Relaxed surfaces of MgSiP2 (I-42d)

Miller indices refer to the conventional cell with roughly a = 5.7 Å, c = 10.1 Å. A slab's termination, or an adsorbate's site, needn't be the most stable one. Unless it was free, the lattice is the bulk crystal's, which may come from another functional.

A (110) slab (6 Mg, 12 P and 6 Si atoms), relaxed in r2SCAN+rVV10:
24
Lattice="6.4855 0 0 -1.4432 6.3229 0 0 0 24.7723" pbc="T T F"
P 2.84 5.694 6.915
P 0.047 2.233 7.398
Mg 2.401 3.295 7.601
Si 6.092 0.069 7.761
P -0.438 5.362 9.126
Mg 1.92 6.31 9.239
Si -0.651 3.114 9.332
P 3.694 2.469 9.59
P 0.449 2.475 11.206
Si 2.59 3.144 11.426
Mg -1.342 6.283 11.366
P 2.748 5.389 11.487
P 3.469 2.227 13.285
Si 1.869 6.306 13.347
Mg -0.62 3.121 13.406
P -0.273 5.636 13.566
P 2.973 5.631 15.182
Si -1.373 6.276 15.44
Mg 2.642 3.148 15.533
P 0.283 2.201 15.646
Si 5.371 3.231 17.012
Mg 3.123 0.134 17.171
P -0.675 5.394 17.374
P 3.562 2.532 17.857

A (110) slab with CO added as an adsorbate (1 C, 6 Mg, 1 O, 12 P and 6 Si atoms), relaxed in r2SCAN+rVV10 with the first 12 atoms held:
26
Lattice="6.4855 0 0 -1.4432 6.3229 0 0 0 24.7723" pbc="T T F"
P 2.84 5.694 5.665
P 0.047 2.233 6.148
Mg 2.401 3.295 6.351
Si 6.092 0.069 6.511
P -0.438 5.362 7.876
Mg 1.92 6.31 7.989
Si -0.651 3.114 8.082
P 3.694 2.469 8.34
P 0.449 2.475 9.956
Mg -1.342 6.283 10.116
Si 2.59 3.144 10.176
P 2.748 5.389 10.237
P 3.475 2.224 12.029
Si 1.875 6.303 12.102
Mg -0.623 3.131 12.151
P -0.269 5.643 12.317
P 2.975 5.623 13.937
Si -1.375 6.286 14.182
Mg 2.644 3.126 14.271
P 0.274 2.213 14.389
Si 5.369 3.246 15.758
Mg 3.228 0.04 16.034
P -0.662 5.407 16.115
P 3.565 2.525 16.595
C 2.828 5.519 17.902
O 3.208 5.354 18.949

A (110) slab with CO added as an adsorbate (1 C, 6 Mg, 1 O, 12 P and 6 Si atoms), relaxed in r2SCAN+rVV10 with the first 12 atoms held:
26
Lattice="6.4855 0 0 -1.4432 6.3229 0 0 0 24.7723" pbc="T T F"
P 2.84 5.694 5.665
P 0.047 2.233 6.148
Mg 2.401 3.295 6.351
Si 6.092 0.069 6.511
P -0.438 5.362 7.876
Mg 1.92 6.31 7.989
Si -0.651 3.114 8.082
P 3.694 2.469 8.34
P 0.449 2.475 9.956
Mg -1.342 6.283 10.116
Si 2.59 3.144 10.176
P 2.748 5.389 10.237
P 3.469 2.227 12.033
Mg -0.634 3.132 12.143
Si 1.883 6.305 12.104
P -0.261 5.644 12.324
P 2.993 5.62 13.94
Si -1.356 6.289 14.197
Mg 2.649 3.132 14.291
P 0.275 2.217 14.352
Mg 3.163 0.168 15.917
Si 5.5 3.218 15.917
P -0.638 5.444 16.145
P 3.554 2.555 16.596
C -0.016 2.67 17.508
O 0.365 2.281 18.5
